Relaxed structures: Cmcm TiSi2(001) on Fm-3m NaBr(100)

6 cells of TiSi2(001) on 8 of NaBr(100), with [3-10] along [011]; the film is strained by +0.2% and −2.9% in the plane and +0.9% along its normal. The learned potential PET-MAD placed the film on the substrate, for up to three pairs of terminations. DFT then relaxed up to 6 Å on each side of the interface, with the rest of the substrate held and the rest of the film rigid, and the same atoms of each slab alone.

The interface (56 Br, 56 Na, 84 Si and 42 Ti atoms), relaxed in r2SCAN+rVV10:
238
Lattice="-8.3299 0 0 -4.165 -16.6598 0 0 0 44.8" pbc="T T F"
Br -10.411 -14.583 6.523
Br -6.246 -14.583 6.523
Br -10.411 -10.418 6.523
Br -6.246 -10.418 6.523
Br -6.246 -6.253 6.523
Br -2.081 -6.253 6.523
Br -6.246 -2.088 6.523
Br -2.081 -2.088 6.523
Na -8.327 -12.498 6.653
Na -4.162 -12.498 6.653
Na -8.327 -8.333 6.653
Na -4.162 -8.333 6.653
Na -8.327 -4.168 6.653
Na -4.162 -4.168 6.653
Na -8.327 -0.003 6.653
Na -4.162 -0.003 6.653
Na -10.404 -14.575 9.514
Na -6.239 -14.575 9.514
Na -10.404 -10.41 9.514
Na -6.239 -10.41 9.514
Na -6.239 -6.245 9.514
Na -2.074 -6.245 9.514
Na -6.239 -2.08 9.514
Na -2.074 -2.08 9.514
Br -8.33 -12.498 9.551
Br -4.165 -12.498 9.551
Br -8.33 -8.333 9.551
Br -4.165 -8.333 9.551
Br -8.33 -4.168 9.551
Br -4.165 -4.168 9.551
Br -4.165 -0.003 9.551
Br 0 -0.003 9.551
Br -10.412 -14.577 12.484
Br -6.247 -14.577 12.484
Na -8.33 -12.495 12.484
Na -4.165 -12.495 12.484
Br -10.412 -10.412 12.484
Br -6.247 -10.412 12.484
Na -8.33 -8.33 12.484
Na -4.165 -8.33 12.484
Br -6.247 -6.247 12.484
Br -2.083 -6.247 12.484
Na -8.33 -4.165 12.484
Na -4.165 -4.165 12.484
Br -6.247 -2.083 12.484
Br -2.083 -2.083 12.484
Na -4.165 0 12.484
Na 0 0 12.484
Na -10.412 -14.577 15.429
Na -6.247 -14.577 15.429
Br -8.33 -12.495 15.429
Br -4.165 -12.495 15.429
Na -10.412 -10.412 15.429
Na -6.247 -10.412 15.429
Br -8.33 -8.33 15.429
Br -4.165 -8.33 15.429
Na -6.247 -6.247 15.429
Na -2.083 -6.247 15.429
Br -8.33 -4.165 15.429
Br -4.165 -4.165 15.429
Na -6.247 -2.083 15.429
Na -2.083 -2.083 15.429
Br -4.165 0 15.429
Br 0 0 15.429
Br -10.412 -14.577 18.374
Br -6.247 -14.577 18.374
Na -8.33 -12.495 18.374
Na -4.165 -12.495 18.374
Br -10.412 -10.412 18.374
Br -6.247 -10.412 18.374
Na -8.33 -8.33 18.374
Na -4.165 -8.33 18.374
Br -6.247 -6.247 18.374
Br -2.083 -6.247 18.374
Na -8.33 -4.165 18.374
Na -4.165 -4.165 18.374
Br -6.247 -2.083 18.374
Br -2.083 -2.083 18.374
Na -4.165 0 18.374
Na 0 0 18.374
Na -6.29 -6.247 21.249
Na -10.391 -14.589 21.263
Na -6.213 -14.578 21.333
Br -8.304 -12.514 21.301
Br -4.149 -12.503 21.346
Na -10.417 -10.409 21.31
Na -6.254 -10.427 21.299
Br -8.371 -8.323 21.316
Br -4.192 -8.332 21.331
Na -2.128 -6.263 21.332
Br -8.387 -4.183 21.335
Br -4.185 -4.182 21.28
Na -6.251 -2.082 21.307
Na -2.098 -2.083 21.279
Br -8.327 0.002 21.276
Br -8.293 -16.644 21.351
Br -10.309 -14.591 24.113
Br -6.392 -6.227 24.092
Br -2.111 -2.103 24.149
Na -8.277 -0.07 24.148
Na -8.416 -12.51 24.206
Br -6.294 -10.577 24.2
Br -10.37 -10.261 24.239
Na -4.235 -4.133 24.155
Br -6.263 -2.082 24.232
Na -4.002 -12.45 24.339
Na -4.357 -8.409 24.286
Na -8.275 -8.314 24.259
Na -8.422 -4.159 24.331
Na -4.119 -0.012 24.409
Br -5.928 -14.639 24.582
Br -2.425 -6.274 24.591
Ti -5.34 -14.719 27.425
Si -8.023 -14.527 27.431
Si -9.974 -11.837 27.438
Si -3.748 -9.024 27.423
Ti -3.176 -6.381 27.431
Si -5.802 -6.215 27.416
Si -7.948 -3.484 27.442
Si -1.618 -0.723 27.416
Si -10.984 -14.937 27.515
Si -4.737 -12.124 27.52
Si -6.859 -9.321 27.55
Si -8.837 -6.635 27.536
Si -2.675 -3.746 27.516
Ti -7.385 -11.929 27.605
Ti -9.451 -9.204 27.593
Ti -5.307 -3.604 27.617
Si -4.743 -1.024 27.563
Ti -7.35 -0.869 27.602
Si -3.773 -13.531 29.227
Si -5.816 -10.722 29.245
Si -1.658 -5.184 29.198
Ti -7.384 -16.402 29.281
Si -4.701 -16.437 29.285
Si -9.991 -16.286 29.274
Si -6.795 -13.719 29.279
Ti -9.504 -13.644 29.341
Si -8.882 -10.933 29.326
Ti -3.229 -10.862 29.293
Ti -5.312 -8.069 29.296
Si -2.629 -8.117 29.279
Si -7.912 -7.971 29.302
Si -4.662 -5.377 29.296
Ti -7.38 -5.323 29.308
Si -6.816 -2.612 29.32
Ti -1.158 -2.524 29.316
Si -3.742 -2.399 29.279
Si -11.027 -14.885 31.094
Si -7.994 -14.683 31.102
Ti -5.291 -14.724 31.117
Si -4.764 -12.109 31.078
Si -10.093 -11.907 31.113
Ti -7.361 -11.95 31.104
Si -6.844 -9.337 31.096
Ti -9.451 -9.167 31.11
Si -3.827 -9.117 31.092
Si -8.935 -6.544 31.087
Ti -3.194 -6.395 31.117
Si -5.9 -6.348 31.1
Si -2.677 -3.787 31.083
Si -8.009 -3.587 31.111
Ti -5.281 -3.62 31.106
Si -4.764 -0.997 31.092
Ti -7.367 -0.838 31.107
Si -1.744 -0.781 31.094
Si -4.701 -16.463 32.898
Ti -7.411 -16.439 32.898
Si -10.007 -16.282 32.897
Ti -9.494 -13.662 32.898
Si -6.784 -13.686 32.898
Si -3.76 -13.505 32.897
Si -8.866 -10.91 32.898
Ti -3.246 -10.885 32.898
Si -5.842 -10.728 32.897
Ti -5.329 -8.109 32.898
Si -2.619 -8.133 32.898
Si -7.925 -7.952 32.897
Si -4.701 -5.357 32.898
Ti -7.411 -5.332 32.898
Si -1.677 -5.175 32.897
Si -6.784 -2.58 32.898
Ti -1.164 -2.555 32.898
Si -3.76 -2.398 32.897
Si -11.016 -14.88 34.664
Si -8.006 -14.694 34.667
Ti -5.274 -14.712 34.65
Si -4.769 -12.103 34.664
Si -10.089 -11.917 34.667
Ti -7.357 -11.936 34.65
Si -6.851 -9.327 34.664
Ti -9.439 -9.159 34.65
Si -3.841 -9.14 34.667
Si -8.934 -6.55 34.664
Si -5.924 -6.364 34.667
Ti -3.192 -6.382 34.65
Si -2.687 -3.773 34.664
Si -8.006 -3.587 34.667
Ti -5.274 -3.606 34.65
Si -4.769 -0.997 34.664
Ti -7.357 -0.829 34.65
Si -1.759 -0.81 34.667
Si -4.708 -16.474 36.447
Ti -7.403 -16.42 36.45
Si -6.791 -13.697 36.447
Ti -9.485 -13.643 36.45
Si -8.873 -10.92 36.447
Ti -3.238 -10.866 36.45
Ti -5.321 -8.09 36.45
Si -2.626 -8.144 36.447
Si -4.708 -5.367 36.447
Ti -7.403 -5.313 36.45
Si -6.791 -2.59 36.447
Ti -1.156 -2.536 36.45
Si -9.996 -16.282 36.488
Si -3.749 -13.505 36.488
Si -5.831 -10.729 36.488
Si -7.914 -7.952 36.488
Si -1.666 -5.176 36.488
Si -3.749 -2.399 36.488
Si -10.982 -14.883 38.218
Ti -5.288 -14.721 38.175
Si -4.735 -12.106 38.218
Ti -7.37 -11.944 38.175
Si -6.817 -9.33 38.218
Ti -9.453 -9.168 38.175
Si -8.9 -6.553 38.218
Ti -3.205 -6.391 38.175
Si -2.652 -3.776 38.218
Ti -5.288 -3.614 38.175
Si -4.735 -1 38.218
Ti -7.37 -0.838 38.175
Si -7.904 -14.546 38.359
Si -9.986 -11.77 38.359
Si -3.739 -8.993 38.359
Si -5.821 -6.216 38.359
Si -7.904 -3.44 38.359
Si -1.656 -0.663 38.359

The strained slab of Cmcm TiSi2(001) alone (84 Si and 42 Ti atoms), relaxed in r2SCAN+rVV10:
126
Lattice="-8.3299 0 0 -4.165 -16.6598 0 0 0 24" pbc="T T F"
Si -7.912 -14.578 6.52
Si -9.995 -11.801 6.52
Si -3.747 -9.024 6.52
Si -5.83 -6.248 6.52
Si -7.912 -3.471 6.52
Si -1.665 -0.695 6.52
Si -10.984 -14.921 6.623
Si -4.737 -12.144 6.623
Si -6.819 -9.368 6.623
Si -8.902 -6.591 6.623
Si -2.654 -3.814 6.623
Si -4.737 -1.038 6.623
Ti -5.292 -14.738 6.685
Ti -7.375 -11.961 6.685
Ti -9.457 -9.185 6.685
Ti -3.21 -6.408 6.685
Ti -5.292 -3.631 6.685
Ti -7.375 -0.855 6.685
Si -4.714 -16.49 8.411
Ti -7.396 -16.422 8.407
Si -9.988 -16.297 8.354
Si -6.796 -13.714 8.411
Ti -9.478 -13.646 8.407
Si -3.74 -13.52 8.354
Si -8.879 -10.937 8.411
Ti -3.231 -10.869 8.407
Si -5.822 -10.743 8.354
Si -2.631 -8.16 8.411
Ti -5.313 -8.092 8.407
Si -7.905 -7.967 8.354
Si -4.714 -5.384 8.411
Ti -7.396 -5.316 8.407
Si -1.658 -5.19 8.354
Si -6.796 -2.607 8.411
Ti -1.148 -2.539 8.407
Si -3.74 -2.413 8.354
Si -11.012 -14.893 10.188
Si -8.002 -14.693 10.208
Ti -5.283 -14.734 10.212
Si -4.765 -12.117 10.188
Ti -7.366 -11.957 10.212
Si -10.084 -11.917 10.208
Si -6.848 -9.34 10.188
Ti -9.448 -9.181 10.212
Si -3.837 -9.14 10.208
Si -8.93 -6.564 10.188
Si -5.919 -6.363 10.208
Ti -3.201 -6.404 10.212
Si -2.683 -3.787 10.188
Si -8.002 -3.587 10.208
Ti -5.283 -3.627 10.212
Si -4.765 -1.01 10.188
Ti -7.366 -0.851 10.212
Si -1.754 -0.81 10.208
Si -4.703 -16.474 12.003
Ti -7.413 -16.449 12.003
Si -10.009 -16.292 12.002
Ti -9.496 -13.672 12.003
Si -6.786 -13.697 12.003
Si -3.762 -13.516 12.002
Si -8.868 -10.92 12.003
Ti -3.248 -10.896 12.003
Si -5.844 -10.739 12.002
Ti -5.331 -8.119 12.003
Si -2.621 -8.144 12.003
Si -7.927 -7.962 12.002
Si -4.703 -5.367 12.003
Ti -7.413 -5.343 12.003
Si -1.679 -5.186 12.002
Si -6.786 -2.591 12.003
Ti -1.166 -2.566 12.003
Si -3.762 -2.409 12.002
Si -11.018 -14.891 13.768
Si -8.008 -14.704 13.771
Ti -5.276 -14.723 13.755
Si -4.771 -12.114 13.768
Si -10.091 -11.928 13.771
Ti -7.359 -11.946 13.755
Si -6.853 -9.337 13.768
Ti -9.441 -9.17 13.755
Si -3.843 -9.151 13.771
Si -8.936 -6.561 13.768
Si -5.926 -6.374 13.771
Ti -3.194 -6.393 13.755
Si -2.688 -3.784 13.768
Si -8.008 -3.598 13.771
Ti -5.276 -3.616 13.755
Si -4.771 -1.008 13.768
Ti -7.359 -0.84 13.755
Si -1.761 -0.821 13.771
Si -4.71 -16.484 15.552
Ti -7.405 -16.43 15.554
Si -9.998 -16.293 15.592
Ti -9.487 -13.654 15.554
Si -6.793 -13.707 15.552
Si -3.751 -13.516 15.592
Si -8.875 -10.931 15.552
Ti -3.24 -10.877 15.554
Si -5.833 -10.739 15.592
Si -2.628 -8.154 15.552
Ti -5.322 -8.1 15.554
Si -7.916 -7.963 15.592
Si -4.71 -5.378 15.552
Ti -7.405 -5.324 15.554
Si -1.668 -5.186 15.592
Si -6.793 -2.601 15.552
Ti -1.157 -2.547 15.554
Si -3.751 -2.409 15.592
Si -10.984 -14.894 17.323
Ti -5.29 -14.731 17.279
Si -4.737 -12.117 17.323
Ti -7.372 -11.955 17.279
Si -6.819 -9.34 17.323
Ti -9.455 -9.178 17.279
Si -8.902 -6.564 17.323
Ti -3.207 -6.402 17.279
Si -2.654 -3.787 17.323
Ti -5.29 -3.625 17.279
Si -4.737 -1.01 17.323
Ti -7.372 -0.848 17.279
Si -7.906 -14.557 17.463
Si -9.988 -11.78 17.463
Si -3.741 -9.004 17.463
Si -5.823 -6.227 17.463
Si -7.906 -3.45 17.463
Si -1.658 -0.674 17.463
